Relaxed crystal structures

TiNbCrMnNi (P4/mmm), relaxed in r2SCAN:
{"group": "P4/mmm", "cell": {"a": 3.03, "c": 14.839}, "sites": [["Ti", "2g", 0, 0, 0.1918], ["Nb", "2g", 0, 0, 0.3915], ["Cr", "1a", 0, 0, 0], ["Cr", "1d", 0.5, 0.5, 0.5], ["Mn", "2h", 0.5, 0.5, 0.2897], ["Ni", "2h", 0.5, 0.5, 0.0967]]}

TiNbCrMnNi (Cm), relaxed in r2SCAN:
{"group": "Cm", "cell": {"a": 8.302, "b": 4.934, "c": 16.97, "beta": 91.51}, "sites": [["Ti", "2a", 0, 0, 0], ["Ti", "2a", 0.0074, 0, 0.158], ["Ti", "2a", 0.0153, 0, 0.3083], ["Ti", "2a", 0.3449, 0, 0.2321], ["Ti", "2a", 0.6786, 0, 0.2355], ["Nb", "2a", 0.0177, 0, 0.4716], ["Nb", "2a", 0.3419, 0, 0.7077], ["Nb", "2a", 0.3481, 0, 0.5259], ["Nb", "2a", 0.6677, 0, 0.948], ["Nb", "2a", 0.6736, 0, 0.7663], ["Cr", "2a", 0.0071, 0, 0.7368], ["Cr", "2a", 0.1714, 0, 0.8571], ["Cr", "2a", 0.3295, 0, 0.9829], ["Cr", "2a", 0.6858, 0, 0.4916], ["Cr", "2a", 0.8442, 0, 0.6166], ["Mn", "2a", 0.5132, 0, 0.3748], ["Mn", "4b", 0.096, 0.2506, 0.6154], ["Mn", "4b", 0.4205, 0.2496, 0.8587], ["Ni", "2a", 0.5076, 0, 0.0982], ["Ni", "4b", 0.2534, 0.254, 0.0976], ["Ni", "4b", 0.2675, 0.2487, 0.3729]]}

TiNbCrMnNi (P4mm), relaxed in r2SCAN:
{"group": "P4mm", "cell": {"a": 3.016, "c": 60.616}, "sites": [["Ti", "1a", 0, 0, 0], ["Ni", "1b", 0.5, 0.5, 0.0251], ["Ti", "1a", 0, 0, 0.0494], ["Ni", "1b", 0.5, 0.5, 0.0714], ["Ti", "1a", 0, 0, 0.0985], ["Ni", "1b", 0.5, 0.5, 0.1254], ["Ti", "1a", 0, 0, 0.1476], ["Ni", "1b", 0.5, 0.5, 0.172], ["Ti", "1a", 0, 0, 0.1965], ["Ni", "1b", 0.5, 0.5, 0.22], ["Ti", "1a", 0, 0, 0.245], ["Ni", "1b", 0.5, 0.5, 0.2699], ["Ti", "1a", 0, 0, 0.2935], ["Ni", "1b", 0.5, 0.5, 0.3181], ["Ti", "1a", 0, 0, 0.3426], ["Ni", "1b", 0.5, 0.5, 0.365], ["Nb", "1a", 0, 0, 0.3935], ["Mn", "1b", 0.5, 0.5, 0.4189], ["Nb", "1a", 0, 0, 0.4439], ["Mn", "1b", 0.5, 0.5, 0.4694], ["Nb", "1a", 0, 0, 0.4947], ["Mn", "1b", 0.5, 0.5, 0.52], ["Nb", "1a", 0, 0, 0.5454], ["Mn", "1b", 0.5, 0.5, 0.5707], ["Nb", "1a", 0, 0, 0.596], ["Mn", "1b", 0.5, 0.5, 0.6213], ["Nb", "1a", 0, 0, 0.6467], ["Mn", "1b", 0.5, 0.5, 0.672], ["Nb", "1a", 0, 0, 0.6974], ["Mn", "1b", 0.5, 0.5, 0.7226], ["Nb", "1a", 0, 0, 0.7481], ["Mn", "1b", 0.5, 0.5, 0.7783], ["Cr", "1a", 0, 0, 0.803], ["Cr", "1b", 0.5, 0.5, 0.8277], ["Cr", "1a", 0, 0, 0.8521], ["Cr", "1b", 0.5, 0.5, 0.8766], ["Cr", "1a", 0, 0, 0.9011], ["Cr", "1b", 0.5, 0.5, 0.9254], ["Cr", "1a", 0, 0, 0.9499], ["Cr", "1b", 0.5, 0.5, 0.9738]]}

TiNbCrMnNi (P1), relaxed in r2SCAN:
{"group": "P1", "cell": {"a": 4.881, "b": 4.946, "c": 17.298, "alpha": 82.1, "beta": 82.81, "gamma": 60.49}, "sites": [["Ti", "1a", 0, 0, 0], ["Ti", "1a", 0.0472, 0.0553, 0.8302], ["Ti", "1a", 0.3087, 0.3159, 0.0586], ["Ti", "1a", 0.403, 0.4095, 0.7684], ["Ti", "1a", 0.457, 0.4651, 0.5922], ["Nb", "1a", 0.1419, 0.1533, 0.5342], ["Nb", "1a", 0.204, 0.2083, 0.3724], ["Nb", "1a", 0.2469, 0.2613, 0.2206], ["Nb", "1a", 0.5602, 0.5665, 0.296], ["Nb", "1a", 0.8935, 0.8999, 0.2969], ["Cr", "1a", 0.1952, 0.6777, 0.4437], ["Cr", "1a", 0.2596, 0.7911, 0.1482], ["Cr", "1a", 0.6834, 0.6833, 0.4439], ["Cr", "1a", 0.721, 0.7243, 0.7981], ["Cr", "1a", 0.7688, 0.787, 0.149], ["Mn", "1a", 0.4532, 0.9372, 0.6821], ["Mn", "1a", 0.5027, 0.0683, 0.9144], ["Mn", "1a", 0.6667, 0.6416, 0.0303], ["Mn", "1a", 0.7905, 0.814, 0.5633], ["Mn", "1a", 0.9622, 0.9534, 0.6818], ["Ni", "1a", 0.0143, 0.5514, 0.9148], ["Ni", "1a", 0.5059, 0.5512, 0.9141], ["Ni", "1a", 0.6888, 0.1828, 0.443], ["Ni", "1a", 0.7632, 0.2852, 0.1507], ["Ni", "1a", 0.9667, 0.4381, 0.6803]]}

TiNbCrMnNi (Cm), relaxed in r2SCAN:
{"group": "Cm", "cell": {"a": 8.55, "b": 4.888, "c": 17.227, "beta": 99.61}, "sites": [["Nb", "2a", 0.3333, 0, 0], ["Nb", "2a", 0.6646, 0, -0.0041], ["Nb", "2a", 0.0256, 0, 0.0737], ["Nb", "2a", 0.974, 0, 0.9249], ["Mn", "2a", 0.5533, 0, 0.1457], ["Ni", "4b", 0.2976, 0.2526, 0.1424], ["Ti", "2a", 0.0841, 0, 0.2343], ["Cr", "2a", 0.4228, 0, 0.2594], ["Ti", "2a", 0.7724, 0, 0.2885], ["Mn", "2a", 0.3061, 0, 0.3778], ["Cr", "4b", 0.0591, 0.2414, 0.3786], ["Ti", "2a", 0.8347, 0, 0.4667], ["Ni", "2a", 0.5104, 0, 0.4949], ["Ti", "2a", 0.1896, 0, 0.5244], ["Mn", "2a", 0.7195, 0, 0.6114], ["Cr", "4b", 0.9685, 0.2426, 0.613], ["Ti", "2a", 0.2417, 0, 0.7034], ["Mn", "2a", 0.5911, 0, 0.7357], ["Nb", "2a", 0.9272, 0, 0.76], ["Mn", "2a", 0.4407, 0, 0.8516], ["Ni", "4b", 0.6973, 0.2517, 0.8556]]}

TiNbMnNi (F-43m), relaxed in r2SCAN:
{"group": "F-43m", "cell": {"a": 6.046}, "sites": [["Mn", "4a", 0, 0, 0], ["Ni", "4b", 0.5, 0.5, 0.5], ["Ti", "4c", 0.25, 0.25, 0.25], ["Nb", "4d", 0.75, 0.75, 0.75]]}

TiNbCrMnNi (Pm), relaxed in r2SCAN:
{"group": "Pm", "cell": {"a": 3.024, "b": 4.19, "c": 43.647, "beta": 89.43}, "sites": [["Ti", "1a", 0, 0, 0], ["Ni", "1b", 0.4989, 0.5, 0.0005], ["Ni", "1a", 0.5074, 0, 0.0418], ["Ti", "1b", 0.0138, 0.5, 0.0525], ["Ti", "1a", 0.6725, 0, 0.0975], ["Ni", "1b", 0.1876, 0.5, 0.1077], ["Ni", "1a", 0.1939, 0, 0.1428], ["Ti", "1b", 0.7072, 0.5, 0.1538], ["Ti", "1a", 0.3765, 0, 0.1988], ["Ni", "1b", 0.8891, 0.5, 0.2098], ["Ni", "1a", 0.8968, 0, 0.2448], ["Ti", "1b", 0.4091, 0.5, 0.255], ["Ti", "1a", 0.0841, 0, 0.3003], ["Ni", "1b", 0.5927, 0.5, 0.3103], ["Ni", "1a", 0.5975, 0, 0.3511], ["Ti", "1b", 0.0954, 0.5, 0.3541], ["Nb", "1a", 0.0858, 0, 0.4025], ["Mn", "1b", 0.5858, 0.5, 0.4023], ["Nb", "1b", 0.0793, 0.5, 0.4526], ["Mn", "1a", 0.5791, 0, 0.4529], ["Nb", "1a", 0.0718, 0, 0.503], ["Mn", "1b", 0.5718, 0.5, 0.5032], ["Nb", "1b", 0.0645, 0.5, 0.5534], ["Mn", "1a", 0.5645, 0, 0.5536], ["Nb", "1a", 0.0573, 0, 0.6038], ["Mn", "1b", 0.5572, 0.5, 0.604], ["Nb", "1b", 0.05, 0.5, 0.6542], ["Mn", "1a", 0.55, 0, 0.6545], ["Nb", "1a", 0.043, 0, 0.7042], ["Mn", "1b", 0.5428, 0.5, 0.7055], ["Nb", "1b", 0.0357, 0.5, 0.7554], ["Mn", "1a", 0.5354, 0, 0.7579], ["Cr", "1a", 0.0284, 0, 0.8069], ["Cr", "1b", 0.5284, 0.5, 0.8071], ["Cr", "1b", 0.0215, 0.5, 0.8548], ["Cr", "1a", 0.5215, 0, 0.855], ["Cr", "1a", 0.0146, 0, 0.9029], ["Cr", "1b", 0.5145, 0.5, 0.9029], ["Cr", "1b", 0.0082, 0.5, 0.9511], ["Cr", "1a", 0.5083, 0, 0.9503]]}

TiNbCrMnNi (P21/m), relaxed in r2SCAN:
{"group": "P2_1/m", "cell": {"a": 3.013, "b": 4.194, "c": 87.476, "beta": 89.91}, "sites": [["Ti", "2e", 0.8411, 0.25, 0.0112], ["Ni", "2e", 0.3544, 0.75, 0.0166], ["Ni", "2e", 0.3644, 0.25, 0.034], ["Ti", "2e", 0.8775, 0.75, 0.0394], ["Ti", "2e", 0.5599, 0.25, 0.0619], ["Ni", "2e", 0.0735, 0.75, 0.0673], ["Ni", "2e", 0.0831, 0.25, 0.0847], ["Ti", "2e", 0.5968, 0.75, 0.0901], ["Ti", "2e", 0.2755, 0.25, 0.1126], ["Ni", "2e", 0.7889, 0.75, 0.118], ["Ni", "2e", 0.8002, 0.25, 0.1355], ["Ti", "2e", 0.3136, 0.75, 0.1407], ["Ti", "2e", 0.9973, 0.25, 0.1633], ["Ni", "2e", 0.5079, 0.75, 0.1683], ["Ni", "2e", 0.5174, 0.25, 0.1886], ["Ti", "2e", 0.0156, 0.75, 0.1902], ["Nb", "2e", 0.0124, 0.25, 0.2144], ["Mn", "2e", 0.5125, 0.75, 0.2142], ["Nb", "2e", 0.0123, 0.75, 0.2393], ["Mn", "2e", 0.5121, 0.25, 0.2395], ["Nb", "2e", 0.0109, 0.25, 0.2645], ["Mn", "2e", 0.511, 0.75, 0.2646], ["Nb", "2e", 0.0097, 0.75, 0.2897], ["Mn", "2e", 0.5097, 0.25, 0.2898], ["Nb", "2e", 0.0085, 0.25, 0.3148], ["Mn", "2e", 0.5085, 0.75, 0.3149], ["Nb", "2e", 0.0073, 0.75, 0.34], ["Mn", "2e", 0.5073, 0.25, 0.3401], ["Nb", "2e", 0.0062, 0.25, 0.365], ["Mn", "2e", 0.5061, 0.75, 0.3656], ["Nb", "2e", 0.0051, 0.75, 0.3905], ["Mn", "2e", 0.505, 0.25, 0.3918], ["Cr", "2e", 0.0039, 0.25, 0.4162], ["Cr", "2e", 0.5039, 0.75, 0.4163], ["Cr", "2e", 0.0028, 0.75, 0.4401], ["Cr", "2e", 0.5028, 0.25, 0.4402], ["Cr", "2e", 0.0017, 0.25, 0.4641], ["Cr", "2e", 0.5017, 0.75, 0.4641], ["Cr", "2e", 0.0006, 0.75, 0.488], ["Cr", "2e", 0.5006, 0.25, 0.488]]}

TiNbCrMnNi (P4/nmm), relaxed in r2SCAN:
{"group": "P4/nmm", "origin": 2, "cell": {"a": 3.037, "c": 29.398}, "sites": [["Ti", "2c", 0.25, 0.25, 0.0644], ["Ti", "2c", 0.25, 0.25, 0.1651], ["Nb", "2c", 0.25, 0.25, 0.265], ["Nb", "2c", 0.25, 0.25, 0.3689], ["Cr", "2c", 0.25, 0.25, 0.4747], ["Cr", "2c", 0.25, 0.25, 0.5746], ["Mn", "2c", 0.25, 0.25, 0.682], ["Mn", "2c", 0.25, 0.25, 0.7866], ["Ni", "2c", 0.25, 0.25, 0.8851], ["Ni", "2c", 0.25, 0.25, 0.9764]]}
